Relaxed surfaces of Cu2SbNbO6 (C2/m)

Miller indices refer to the conventional cell with roughly a = 9.5 Å, b = 8.4 Å, c = 6.7 Å, beta = 91.0°. A slab's termination, or an adsorbate's site, needn't be the most stable one. Unless it was free, the lattice is the bulk crystal's, which may come from another functional.

A (110) slab (8 Cu, 4 Nb, 24 O and 4 Sb atoms), relaxed in r2SCAN:
40
Lattice="6.403 0 0 -0.1256 6.6909 0 0 0 26.6809" pbc="T T F"
O 2.325 2.079 7.29
Cu 1.552 3.655 7.746
O 6.209 0.739 7.759
Cu 5.575 2.434 7.823
O 4.913 4.067 7.99
O 0.863 5.343 8.046
O 3.477 6.411 7.997
Sb 1.797 0.454 8.068
Nb 5.178 5.765 8.472
O 1.731 0.705 9.971
O 5.26 5.871 10.351
O 2.299 3.212 11.294
Nb 1.869 1.518 11.667
O 6.147 1.712 11.66
Cu 1.499 4.657 11.958
O 3.555 0.721 12.053
Sb 5.191 6.668 12.113
Cu 5.468 3.327 12.348
O 0.787 6.255 12.523
O 4.681 4.941 12.909
O 1.597 1.75 13.772
O 5.49 0.436 14.158
Cu 0.809 3.364 14.333
Sb 1.086 0.023 14.568
O 2.722 5.97 14.627
Cu 4.778 2.034 14.723
O 0.131 4.979 15.021
Nb 4.408 5.173 15.014
O 3.978 3.479 15.387
O 1.017 0.819 16.33
O 4.546 5.986 16.71
Nb 1.099 0.926 18.209
O 5.414 1.348 18.635
Sb 4.48 6.237 18.613
O 2.801 0.28 18.684
O 1.364 2.624 18.691
Cu 4.725 3.036 18.935
Cu 0.702 4.257 18.858
O 0.069 5.952 18.922
O 3.952 4.612 19.391

A (11-1) slab (12 Cu, 6 Nb, 36 O and 6 Sb atoms), relaxed in r2SCAN:
60
Lattice="6.403 0 0 0.5772 9.1564 0 0 0 28.5245" pbc="T T F"
O 5.321 8.032 8.137
O 1.446 3.535 8.232
Sb 5.395 0.758 8.297
Cu 6.089 4.037 8.647
O 1.062 0.325 8.807
O 4.749 5.294 8.842
O 3.563 1.45 8.986
Cu 1.715 5.262 8.951
Nb 1.984 2.148 9.541
O 0.857 6.743 9.624
O 6.096 2.458 9.737
Nb 5.082 6.911 9.652
O 3.393 7.601 10.14
Sb 1.629 8.345 10.442
O 6.063 8.921 10.414
O 2.643 3.354 10.774
O 1.618 0.94 11.227
Cu 5.369 2.979 11.309
O 5.36 6.263 11.518
Cu 4.815 0.521 11.934
Cu 1.656 4.139 12.023
O 1.539 7.694 12.286
Cu 0.836 1.708 12.726
O 4.659 3.831 12.799
Sb 5.212 5.651 13.293
O 0.81 5.044 13.38
O 4.119 1.106 13.48
O 3.448 6.259 13.785
Nb 1.739 7.053 14.029
O 6.02 7.2 14.222
O 6.535 2.422 14.302
Nb 4.413 2.57 14.496
O 2.703 3.363 14.74
O 2.032 8.516 15.044
O 5.342 4.578 15.144
Sb 0.94 3.971 15.231
O 1.492 5.791 15.725
Cu 5.315 7.914 15.798
O 4.612 1.928 16.238
Cu 4.496 5.483 16.501
Cu 1.336 9.101 16.591
O 0.792 3.359 17.007
Cu 0.783 6.643 17.216
O 4.534 8.682 17.298
O 3.509 6.268 17.751
O 0.089 0.701 18.11
Sb 4.522 1.277 18.083
O 2.759 2.021 18.384
O 6.459 7.164 18.788
Nb 1.07 2.711 18.872
O 5.294 2.879 18.9
Nb 4.168 7.474 18.984
O 2.588 8.172 19.539
Cu 4.437 4.36 19.573
O 4.513 0.14 19.718
O 1.402 4.328 19.683
Cu 6.466 5.585 19.877
Sb 0.757 8.864 20.227
O 4.705 6.087 20.293
O 0.831 1.59 20.388

A (111) slab (12 Cu, 6 Nb, 36 O and 6 Sb atoms), relaxed in r2SCAN with the first 20 atoms held:
60
Lattice="6.403 0 0 -0.8285 9.3115 0 0 0 27.9965" pbc="T T F"
Sb 1.093 0.849 11.963
O 1.553 5.34 11.962
O 3.969 7.753 11.979
O 2.86 0.379 12.53
O 0.979 2.603 12.722
Cu 4.753 6.183 12.663
Nb 4.549 0.06 13.339
O 5.437 4.534 13.266
Nb 1.151 4.367 13.406
O -0.565 9.205 13.479
O 4.721 1.824 14.023
Cu 0.118 7.556 14.081
O 2.84 4.048 14.214
Sb 4.607 3.578 14.782
O 0.903 5.985 14.765
O 3.319 8.398 14.782
Cu 4.099 6.876 15.283
O 0.212 3.549 15.368
O 4.786 5.304 15.949
Cu 0.898 1.977 16.034
O 2.252 1.09 7.435
Sb 0.93 5.703 7.642
O 4.814 3.509 7.896
O 0.995 7.571 8.147
O 2.665 5.194 8.324
Cu 5.487 1.927 8.409
O 6.176 0.231 8.729
Nb 1.893 0.073 8.767
Nb 4.35 4.838 9.115
O 0.12 4.961 9.322
O 4.641 6.787 9.329
O 2.757 9.092 9.683
Cu 0.798 3.27 9.762
O 1.607 1.649 10.242
Sb 4.488 8.482 10.171
O 3.956 4.13 10.741
O 0.071 8.448 10.827
Cu 4.752 2.516 10.914
O 5.491 0.897 11.415
Cu 0.746 6.838 11.395
O 1.589 0.354 16.415
Sb 0.378 5.303 16.5
O 4.112 2.925 16.583
O 2.143 4.846 17.131
Cu 4.902 1.37 17.18
O 0.07 6.97 17.315
O 4.765 9.089 17.74
Nb 3.784 4.477 17.978
Nb 0.51 8.908 18.046
O -0.382 4.362 18.172
O 2.189 8.145 18.444
Cu 0.455 2.674 18.543
O 3.929 6.162 18.931
O 1.441 1.199 19.092
Cu -0.325 6.051 19.239
Sb 3.963 8.162 19.248
O 3.399 3.331 19.268
Cu 3.331 1.518 19.784
O -0.569 7.851 19.773
O 4.267 0.111 20.544

A (112) slab (16 Cu, 8 Nb, 48 O and 8 Sb atoms), relaxed in r2SCAN:
80
Lattice="6.403 0 0 -1.5313 14.4793 0 0 0 27.223" pbc="T T F"
O 3.718 4.631 7.602
Cu 2.529 3.186 8.083
O 0.617 3.4 8.24
O 4.233 2.288 8.358
O 0.68 14.429 8.391
Sb 4.762 7.664 8.496
Nb 5.152 4.07 8.629
O -0.612 5.944 8.692
O 0.315 8.232 8.964
Cu 5.12 0.891 9.104
O 4.745 9.828 9.282
O 0.281 11.801 9.549
Cu 0.88 2.248 9.606
O 4.574 13.898 9.835
Sb 0.197 9.948 9.909
Nb 0.303 13.719 9.904
Cu 0.834 6.651 9.997
O 2.066 9.747 10.263
O 4.659 4.162 10.436
O 4.126 7.559 10.39
O 1.662 1.146 10.847
O 1.989 13.61 10.858
Cu 5.051 2.526 11.149
Nb 3.73 9.618 11.113
O 1.464 5.48 11.259
Cu 4.721 6.142 11.5
O 3.916 11.485 11.477
Sb 3.746 13.402 11.565
O -0.5 9.519 11.652
O 5.452 0.974 12.131
O -0.666 13.533 12.165
Sb 1.071 1.059 12.706
Cu 0.161 8.11 12.668
O 3.354 8.914 12.729
O 1.004 2.982 12.819
O 5.494 5.001 12.809
Nb 1.174 4.89 12.926
Cu 0.018 12.377 13.42
O 2.802 0.8 13.49
O 3.218 13.312 13.469
O 2.898 4.844 13.733
O 0.951 6.812 13.754
Cu 4.151 7.746 13.803
Nb 4.526 0.754 14.297
O 0.206 0.643 14.414
O 4.697 2.662 14.404
Sb 4.629 4.585 14.517
O 0.814 11.209 14.494
Cu 4.007 12.014 14.555
O 0.248 4.67 15.092
O 4.835 6.59 15.058
O 4.668 10.604 15.571
Sb 0.422 6.722 15.658
O 0.253 8.639 15.746
Cu -0.552 13.981 15.723
O 4.236 0.164 15.964
Cu 0.649 3.118 16.074
Nb 0.439 10.505 16.11
O 4.038 4.499 16.376
O 2.18 6.514 16.365
O 1.041 1.482 16.787
O 0.042 12.564 16.833
O 2.102 10.376 16.96
Cu 3.335 13.472 17.226
Nb 3.866 6.405 17.319
Sb 3.971 10.176 17.314
O -0.406 6.225 17.388
Cu 4.82 3.397 17.617
O 3.888 8.323 17.674
O -0.576 10.296 17.941
Cu 0.58 4.753 18.119
O 3.853 11.892 18.259
O 4.781 14.18 18.531
Nb 0.548 1.574 18.594
Sb -0.594 12.459 18.727
O 3.489 5.694 18.832
O 1.467 3.357 18.865
O 5.083 2.244 18.983
Cu 3.171 2.458 19.14
O 1.982 1.013 19.621

A (111) slab (24 Cu, 12 Nb, 72 O and 12 Sb atoms), relaxed in r2SCAN with the first 48 atoms held:
120
Lattice="9.3483 0 0 1.1349 12.7556 0 0 0 29.0783" pbc="T T F"
Cu 2.582 1.378 11.877
Cu 3.149 7.755 11.877
O 8.961 5.545 11.962
O 9.528 11.922 11.962
O 0.955 0.833 12.543
O 1.523 7.211 12.543
Cu 7.334 5 12.628
Cu 7.902 11.378 12.628
O 7.938 1.738 13.146
O 5.749 4.358 13.129
Sb 1.316 5.214 13.13
O 8.506 8.115 13.146
O 6.316 10.736 13.129
Sb 1.883 11.592 13.13
O 0.691 3.495 13.697
O 1.259 9.873 13.697
Cu 6.304 1.095 13.83
Cu 6.872 7.473 13.83
O 3.073 5.172 13.889
O 3.641 11.55 13.889
O 4.601 0.561 14.433
O 5.169 6.938 14.433
Nb 0.224 1.841 14.506
Nb 0.791 8.219 14.506
Nb 4.815 4.844 14.573
O 9.786 6.125 14.645
Nb 5.383 11.222 14.573
O 10.353 12.503 14.645
O 1.966 1.514 15.19
Cu 8.083 5.59 15.248
O 2.533 7.892 15.19
Cu 8.65 11.968 15.248
O 4.348 3.19 15.381
O 4.915 9.568 15.381
Sb 3.723 1.472 15.949
O 8.639 2.328 15.949
O 6.449 4.948 15.932
Sb 4.291 7.849 15.949
O 9.206 8.705 15.949
O 7.017 11.326 15.932
Cu 7.053 1.685 16.45
Cu 7.621 8.063 16.45
O 4.084 5.852 16.535
O 4.651 12.23 16.535
O 5.427 1.141 17.116
O 5.994 7.519 17.116
Cu 2.457 5.308 17.201
Cu 3.025 11.686 17.201
O 5.466 10.676 7.543
O 5.767 0.401 8.302
Cu 3.868 10.131 8.292
Sb 6.226 5.053 8.527
O 1.558 4.152 8.666
O 2.059 10.376 8.687
Cu 3.313 3.574 8.808
O 3.31 1.609 8.858
O 5.247 3.401 8.941
Sb 6.655 11.331 8.853
O 8.576 11.064 9.029
O 4.069 8.257 9.075
O 7.979 4.656 9.298
Cu 1.812 0.831 9.443
Cu 2.473 7.404 9.486
Nb 5.093 1.531 9.795
O 0.105 0.202 9.865
O 0.772 6.635 9.871
O 6.369 9.686 9.914
Nb 10.244 10.895 9.932
Nb 0.408 4.546 9.981
O 5.286 5.952 10.028
Nb 5.566 8.057 10.317
O 5.819 12.259 10.372
O 6.888 1.48 10.58
O 7.41 7.336 10.56
Cu 3.635 5.366 10.682
O 9.434 2.843 10.799
O 9.748 9.268 10.81
Cu 4.154 11.675 10.858
Sb 9.132 7.536 11.35
Sb 8.593 1.197 11.357
O 4.232 1.888 11.396
O 2.03 4.673 11.379
O 2.524 10.977 11.38
O 4.888 8.318 11.963
O 1.286 11.123 17.116
O 3.009 2.013 17.699
O 0.807 4.797 17.682
Sb 5.795 5.489 17.721
O 3.65 8.464 17.698
Sb 6.391 11.905 17.728
Cu 2.02 7.766 18.221
O 4.953 3.843 18.279
O 5.775 10.173 18.269
Cu 1.404 1.32 18.396
O 7.5 5.206 18.498
O 8.112 12.105 18.518
O 9.703 7.182 18.707
Nb 9.956 11.384 18.761
O 9.102 0.733 19.05
Nb 4.631 2.139 19.097
Nb 5.279 8.546 19.146
O 4.267 0.051 19.207
O 4.934 6.483 19.213
O 9.153 9.755 19.165
Nb 9.294 5.155 19.283
Cu 3.227 5.855 19.635
Cu 3.701 12.038 19.592
O 6.408 2.03 19.78
O 6.946 8.377 20.05
O 2.106 11.184 20.003
O 9.141 3.285 20.137
O 1.729 5.077 20.22
Sb 8.868 8.11 20.225
Cu 1.726 3.111 20.27
O 3.481 2.533 20.413
O 4.115 9.065 20.391
Sb 8.162 1.632 20.551
O 8.621 6.284 20.777
Cu 2.306 9.31 20.787
O 10.056 8.765 21.535
